Relaxed point defects in Bi2Se3O10 (C2/c)

Each is one defect in a periodic cell, named by the atoms that it adds and removes. Nearby atoms may have rearranged, and its site needn't be the most stable one. Unless it was free, the lattice is the bulk crystal's, which may come from another functional.

Ge in place of one Bi atom (Bi11GeO60Se18, charge +1), loosely relaxed in r2SCAN:
90
Lattice="-4.8414 3.7838 -7.4423 3.1583 -7.5676 -7.4482 -7.9997 -11.3514 0.0059" pbc="T T T"
Ge -8.058 -13.356 -13.545
O -4.497 -8.53 -13.166
Se -2.224 -4.424 -13.165
O -9.182 -12.154 -12.853
O -8.743 -14.948 -12.837
O -6.612 -13.489 -12.392
Bi -5.665 -10.18 -12.274
O -5.835 -5.831 -12.057
O -2.344 -5.379 -11.828
Se -5.764 -14.504 -11.22
Se -9.454 -11.653 -11.161
O -6.416 -8.297 -11.243
O -8.14 -10.513 -11.059
Se -5.214 -7.019 -10.999
O -3.72 -9.83 -10.761
O 0.039 -6.953 -10.836
O -3.85 -1.912 -10.569
O -8.772 -12.929 -10.291
Bi -0.784 -4.983 -9.968
Bi -8.75 -8.596 -9.919
O -5.417 -11.506 -9.752
O -6.392 -14.141 -9.691
O -5.38 -3.812 -9.738
Se -4.018 -10.695 -9.374
O -5.712 -6.534 -9.446
Se -4.064 -2.913 -9.269
O -2.105 -6.581 -9.186
O -9.964 -10.34 -9.107
O -2.791 -11.738 -8.967
O -2.733 -3.831 -8.926
O -10.667 -7.632 -8.788
Bi 0.75 -8.666 -8.653
Bi -7.098 -5.062 -8.586
Bi -7.357 -12.457 -8.532
O -7.438 -9.5 -8.294
O -7.423 -1.645 -8.305
O 0.456 -5.572 -8.183
O -4.167 -9.721 -8.044
O -7.908 -7.041 -7.86
Se -2.784 -14.503 -7.788
O -4.339 -2.112 -7.843
Se -2.724 -7.028 -7.654
Se -2.718 0.502 -7.66
O -4.398 -17.375 -7.64
O -0.024 -10.522 -7.562
O -0.12 -3.048 -7.636
O -1.636 -0.856 -7.354
O -1.54 -8.292 -7.302
Se -6.987 -15.657 -7.165
Se -6.865 -8.285 -7.216
Se -6.909 -0.479 -7.19
O -10.125 -4.691 -7.124
O -5.256 2.268 -7.098
O -5.432 -13.128 -6.947
O -5.363 -5.549 -6.933
O -2.167 -13.44 -6.629
O -2.15 -5.821 -6.589
O -10.131 -9.759 -6.502
Bi -2.334 -10.209 -6.372
Bi -2.476 -2.696 -6.312
O -6.897 -11.218 -6.03
O 1.353 -7.181 -5.875
O -7.075 -3.876 -5.944
O -7.656 -8.555 -5.724
O 0.279 -4.624 -5.665
Se -5.603 -12.179 -5.596
O -3.567 -8.568 -5.522
Se -5.681 -4.686 -5.547
O -3.593 -0.972 -5.425
O -4.252 -11.292 -5.249
O -4.413 -3.698 -5.143
Bi -8.768 -10.253 -4.827
Bi -0.818 -6.375 -4.819
O -1.152 -2.018 -4.553
O -5.916 -12.986 -4.191
O -5.865 -5.646 -4.214
Se -4.191 -8.205 -3.976
O -9.714 -8.458 -3.863
O -1.688 -4.524 -3.867
Se -4.288 -0.603 -3.915
O -3.092 -6.859 -3.649
Se -0.541 -3.206 -3.498
O -3.51 -9.411 -2.973
O -6.891 -9.364 -2.865
O -3.768 -1.846 -2.854
Bi -3.931 -5.017 -2.64
O -8.44 -11.356 -2.235
O -1.197 -2.788 -1.981
Se -7.131 -10.496 -1.701
O -4.817 -6.857 -1.615

Ge in place of one Bi atom (Bi11GeO60Se18, atomic moments summing to 0.8 μB), loosely relaxed in r2SCAN:
90
Lattice="-4.8414 3.7838 -7.4423 3.1583 -7.5676 -7.4482 -7.9997 -11.3514 0.0059" pbc="T T T"
Ge -7.783 -13.505 -13.589
O -4.464 -8.555 -13.159
Se -2.345 -4.515 -13.102
O -8.94 -12.252 -12.877
O -8.973 -14.986 -12.702
Bi -5.698 -10.202 -12.307
O -6.457 -13.398 -12.12
O -5.867 -5.858 -12.062
O -2.566 -5.453 -11.751
Se -9.351 -11.745 -11.254
O -6.425 -8.321 -11.256
Se -5.653 -14.496 -11.057
O -8.099 -10.539 -11.062
Se -5.24 -7.041 -11
O 0.007 -6.892 -10.929
O -3.74 -9.798 -10.758
O -3.812 -1.993 -10.629
O -8.721 -12.97 -10.264
Bi -0.818 -4.97 -10.04
Bi -8.804 -8.64 -9.935
O -5.413 -11.5 -9.748
O -5.387 -3.825 -9.734
O -6.297 -14.173 -9.509
O -5.762 -6.55 -9.454
Se -4.033 -10.659 -9.373
Se -4.056 -2.938 -9.292
O -2.074 -6.61 -9.202
O -10.008 -10.355 -9.137
O -2.783 -11.671 -8.96
O -10.702 -7.619 -8.885
O -2.744 -3.872 -8.915
Bi 0.769 -8.688 -8.597
Bi -7.128 -5.056 -8.584
Bi -7.341 -12.459 -8.513
O -7.482 -9.486 -8.268
O -7.436 -1.682 -8.304
O 0.427 -5.527 -8.235
O -4.207 -9.696 -8.037
O -4.316 -2.082 -7.898
O -4.354 -17.215 -7.815
O -7.948 -7.013 -7.849
Se -2.742 -14.468 -7.722
Se -2.716 -7.033 -7.677
Se -2.724 0.525 -7.657
O -0.038 -10.562 -7.572
O -0.125 -3.018 -7.564
O -1.557 -8.31 -7.309
O -1.626 -0.825 -7.34
Se -6.976 -15.653 -7.195
Se -6.901 -8.258 -7.216
Se -6.91 -0.512 -7.194
O -9.916 -4.515 -7.033
O -5.303 2.151 -7.024
O -5.429 -13.099 -6.909
O -5.368 -5.562 -6.931
O -2.14 -13.297 -6.636
O -2.132 -5.829 -6.612
O -10.134 -9.708 -6.535
Bi -2.359 -10.224 -6.373
Bi -2.442 -2.671 -6.324
O -6.883 -11.175 -5.974
O 1.171 -7.368 -5.989
O -7.047 -3.842 -5.971
O -7.678 -8.503 -5.715
O 0.359 -4.69 -5.676
Se -5.604 -12.154 -5.558
Se -5.672 -4.671 -5.56
O -3.576 -8.561 -5.517
O -3.604 -0.975 -5.447
O -4.242 -11.285 -5.201
O -4.39 -3.699 -5.168
Bi -8.781 -10.194 -4.793
Bi -0.806 -6.399 -4.849
O -1.125 -2.027 -4.564
O -5.905 -12.989 -4.165
O -5.872 -5.603 -4.208
Se -4.217 -8.177 -3.984
O -1.661 -4.526 -3.888
Se -4.292 -0.594 -3.935
O -9.71 -8.399 -3.819
O -3.125 -6.831 -3.66
Se -0.531 -3.215 -3.496
O -6.962 -9.484 -3.083
O -3.557 -9.372 -2.957
O -3.733 -1.805 -2.866
Bi -3.943 -4.991 -2.631
O -8.492 -11.389 -2.239
O -1.204 -2.811 -1.983
Se -7.176 -10.485 -1.778
O -4.895 -6.774 -1.654

Ge in place of one Bi atom (Bi23GeO120Se36, charge -1), relaxed in r2SCAN:
180
Lattice="-4.8414 11.3514 -7.4423 -4.8414 -11.3514 -7.4423 -15.9993 0 0.0118" pbc="T T T"
Ge -23.265 1.439 -13.591
O -11.848 0.066 -13.419
O -20.458 -0.951 -13.133
Se -10.497 -0.808 -12.985
O -16.449 -0.952 -12.904
O -8.454 2.845 -12.898
O -9.233 0.122 -12.504
Bi -21.675 -2.585 -12.269
Bi -13.689 1.146 -12.267
O -13.985 -2.063 -11.98
O -22.056 1.803 -11.98
O -10.772 -1.78 -11.663
O -18.724 2.09 -11.634
Se -9.121 -4.334 -11.438
Se -17.145 -0.537 -11.402
Se -9.155 3.258 -11.398
O -14.513 -4.56 -11.262
O -22.507 -0.753 -11.258
O -14.503 3.023 -11.277
O -8.026 -3.006 -11.062
O -16.026 0.778 -11.037
O -8.024 4.563 -11.018
Se -13.401 -3.239 -10.892
Se -21.438 0.605 -10.935
Se -13.389 4.332 -10.894
O -11.8 -5.838 -10.655
O -11.808 1.728 -10.664
O -19.782 -2.045 -10.632
O -19.792 5.517 -10.631
O -8.548 -5.497 -10.328
O -16.562 -1.714 -10.316
O -8.592 2.082 -10.299
O -16.536 5.861 -10.325
Bi -8.862 -1.128 -10.118
Bi -16.837 -4.946 -10.026
Bi -16.835 2.643 -10.042
Bi -8.831 6.441 -10.046
O -13.392 -7.633 -9.695
O -21.367 -3.882 -9.698
O -13.38 -0.09 -9.709
O -21.368 3.683 -9.703
O -13.369 7.46 -9.699
O -6.114 -6.622 -9.397
O -14.107 -2.828 -9.395
O -22.119 0.972 -9.406
O -14.093 4.737 -9.394
Se -12.062 -6.737 -9.288
Se -20.048 -2.967 -9.285
Se -12.059 0.823 -9.3
Se -20.052 4.598 -9.281
Se -12.056 8.384 -9.295
O -10.008 -2.834 -9.202
O -17.993 0.944 -9.193
O -10.007 4.747 -9.179
O -18.009 8.479 -9.195
O -17.944 -6.66 -9.131
O -10.745 -7.658 -8.883
O -18.731 -3.893 -8.878
O -10.737 -0.094 -8.902
O -18.73 3.682 -8.877
O -10.729 7.478 -8.883
Bi -15.255 -8.764 -8.525
Bi -7.261 -4.918 -8.541
Bi -15.272 -1.128 -8.526
Bi -7.27 2.656 -8.542
Bi -15.272 6.426 -8.525
O -7.576 -9.296 -8.256
O -7.567 -1.704 -8.293
O -15.531 2.045 -8.27
O -7.548 5.86 -8.259
O -15.527 9.56 -8.277
O -15.533 -5.49 -8.24
O -20.344 -9.473 -8.109
O -12.304 -5.833 -7.922
O -20.306 -2.08 -7.909
O -12.309 1.723 -7.933
O -20.315 5.475 -7.901
O -12.311 9.284 -7.927
Se -10.732 -10.801 -7.684
O -16.029 -10.659 -7.671
Se -10.711 -3.233 -7.706
Se -18.71 0.552 -7.689
Se -10.722 4.335 -7.686
Se -18.711 8.064 -7.687
Se -18.685 -7.017 -7.626
O -8.084 -6.791 -7.558
O -8.093 0.791 -7.562
O -16.085 4.534 -7.569
O -8.081 8.351 -7.551
O -16.08 -3 -7.538
O -17.602 6.73 -7.353
O -9.591 -4.543 -7.317
O -17.602 -0.773 -7.312
O -9.609 3.023 -7.303
O -9.617 10.593 -7.302
Se -6.975 -8.113 -7.186
Se -14.956 -4.306 -7.16
Se -6.985 -0.537 -7.204
Se -14.966 3.227 -7.175
Se -6.981 7.04 -7.162
Se -14.933 10.766 -7.215
O -17.57 -8.275 -7.126
O -13.36 -1.704 -6.959
O -13.377 -9.287 -6.917
O -5.382 -5.492 -6.929
O -5.384 2.074 -6.932
O -13.373 5.825 -6.915
O -5.381 9.671 -6.934
O -10.148 -9.618 -6.602
O -18.152 -5.776 -6.568
O -10.142 -2.048 -6.613
O -18.133 1.728 -6.613
O -10.149 5.51 -6.591
O -18.111 9.229 -6.619
Bi -10.41 -6.41 -6.327
Bi -18.422 -2.64 -6.324
Bi -10.415 1.143 -6.329
Bi -18.398 4.882 -6.324
Bi -10.425 8.719 -6.331
O -14.921 -7.433 -5.966
O -6.96 -3.671 -5.979
O -14.959 0.073 -6
O -6.948 3.905 -5.977
O -14.957 7.633 -5.962
O -7.676 -8.511 -5.68
O -15.655 -4.718 -5.657
O -7.686 -0.942 -5.699
O -15.685 2.826 -5.685
O -7.703 6.629 -5.669
Se -13.618 -8.367 -5.56
Se -5.64 -4.582 -5.567
Se -13.624 -0.824 -5.58
Se -5.637 2.978 -5.568
Se -13.629 6.731 -5.552
O -11.57 -4.715 -5.467
O -3.575 -0.944 -5.469
O -11.597 2.826 -5.459
O -19.547 6.598 -5.467
O -12.283 -7.471 -5.157
O -4.319 -3.667 -5.159
O -12.319 0.104 -5.164
O -4.311 3.88 -5.151
O -12.313 7.655 -5.152
Bi -16.84 -6.415 -4.827
Bi -8.873 -2.614 -4.817
Bi -16.816 1.107 -4.786
Bi -8.851 4.926 -4.806
O -9.109 1.751 -4.572
O -9.12 -5.837 -4.543
O -17.12 -2.059 -4.537
O -17.108 5.467 -4.538
O -5.89 -5.483 -4.2
O -13.882 -1.747 -4.234
O -5.904 2.078 -4.203
O -13.876 5.83 -4.183
Se -12.28 -4.306 -3.966
Se -4.291 -0.553 -3.966
Se -12.29 3.225 -3.952
O -9.66 -0.73 -3.853
O -17.659 -4.545 -3.812
O -17.651 2.985 -3.805
O -11.186 -2.985 -3.591
O -3.204 0.783 -3.601
O -11.178 4.542 -3.585
Se -8.507 0.559 -3.502
Se -16.54 -3.232 -3.444
Se -16.544 4.301 -3.429
O -14.94 1.631 -3.347
O -6.962 -2.06 -3.214
O -3.692 -1.711 -2.874
O -11.703 2.038 -2.874
Bi -4.008 2.636 -2.609
Bi -12.055 -1.128 -2.536
O -16.608 -0.024 -2.305
O -9.135 0.99 -1.981
O -17.229 -2.815 -1.938
Se -15.231 0.845 -1.897
O -5.194 0.953 -1.748
O -13.994 -0.172 -1.52
Bi -2.373 -1.111 -1.081
